Relaxed surfaces of Ca3Pd (Pnma)

Miller indices refer to the conventional cell with roughly a = 7.7 Å, b = 9.9 Å, c = 6.7 Å. A slab's termination, or an adsorbate's site, needn't be the most stable one. Unless it was free, the lattice is the bulk crystal's, which may come from another functional.

A (010) slab (24 Ca and 8 Pd atoms), relaxed in r2SCAN:
32
Lattice="6.6615 0 0 0 7.7161 0 0 0 33.2972" pbc="T T F"
Ca 5.461 2.648 7.641
Ca 4.531 6.506 7.641
Ca 2.259 3.553 9.174
Ca 1.071 7.411 9.174
Pd 3.728 0.984 9.467
Pd 6.264 4.842 9.467
Ca 5.565 2.548 11.15
Ca 4.427 6.406 11.15
Ca 2.238 1.328 12.363
Ca 1.093 5.186 12.363
Ca 5.693 0.334 14.239
Pd 0.312 2.919 14.167
Ca 4.299 4.192 14.239
Pd 3.018 6.777 14.167
Ca 2.227 1.312 15.954
Ca 1.104 5.17 15.954
Ca 5.558 2.546 17.343
Ca 4.434 6.404 17.343
Pd 3.643 0.939 19.13
Ca 2.362 3.524 19.058
Pd 6.349 4.797 19.13
Ca 0.969 7.382 19.058
Ca 5.569 2.53 20.934
Ca 4.423 6.388 20.934
Ca 2.235 1.31 22.147
Ca 1.096 5.168 22.147
Pd 0.398 2.874 23.83
Pd 2.933 6.732 23.83
Ca 5.59 0.305 24.123
Ca 4.402 4.163 24.123
Ca 2.131 1.21 25.656
Ca 1.2 5.068 25.656

A (031) slab (48 Ca and 16 Pd atoms), relaxed in r2SCAN:
64
Lattice="7.7161 0 0 0 22.2587 0 0 0 25.5621" pbc="T T F"
Ca 5.044 3.667 8.038
Ca 4.156 7.398 8.027
Ca 6.53 14.797 8.038
Ca 7.418 18.527 8.027
Pd 6.616 8.745 8.235
Pd 4.958 19.874 8.235
Ca 6.341 0.097 8.252
Ca 5.233 11.226 8.252
Ca 1.378 2.789 8.417
Ca 2.48 13.919 8.417
Ca 0.34 6.316 8.525
Ca 3.518 17.446 8.525
Ca 1.242 10.192 8.759
Ca 2.616 21.322 8.759
Pd 2.898 5.187 9.443
Pd 0.96 16.317 9.443
Pd 6.774 2.664 10.147
Pd 4.8 13.794 10.147
Ca 4.192 1.591 11.029
Ca 6.389 8.782 11.036
Ca 7.382 12.72 11.029
Ca 5.185 19.911 11.036
Ca 5.238 5.231 11.207
Ca 6.336 16.36 11.207
Ca 2.51 7.743 11.367
Ca 1.348 18.873 11.367
Ca 0.356 0.353 11.484
Ca 3.502 11.483 11.484
Ca 1.252 4.197 11.653
Ca 2.606 15.326 11.653
Pd 0.95 10.336 12.183
Pd 2.909 21.466 12.183
Pd 4.808 7.761 13.379
Pd 6.767 18.89 13.379
Ca 6.464 2.77 13.91
Ca 5.11 13.9 13.91
Ca 7.36 6.614 14.078
Ca 4.214 17.743 14.078
Ca 6.368 10.353 14.195
Ca 5.206 21.483 14.195
Ca 2.478 1.737 14.356
Ca 1.38 12.866 14.356
Ca 3.524 5.377 14.534
Ca 2.531 9.315 14.526
Ca 0.334 16.506 14.534
Ca 1.327 20.444 14.526
Pd 0.942 4.303 15.415
Pd 2.916 15.432 15.415
Pd 4.818 1.78 16.119
Pd 6.756 12.91 16.119
Ca 5.1 7.904 16.803
Ca 6.474 19.034 16.803
Ca 7.376 0.651 17.037
Ca 4.198 11.781 17.037
Ca 6.338 4.178 17.146
Ca 5.236 15.307 17.146
Ca 1.375 6.871 17.31
Pd 2.758 9.352 17.327
Ca 2.483 18 17.31
Pd 1.1 20.482 17.327
Ca 2.672 3.3 17.524
Ca 0.298 10.699 17.535
Ca 1.186 14.429 17.524
Ca 3.56 21.828 17.535
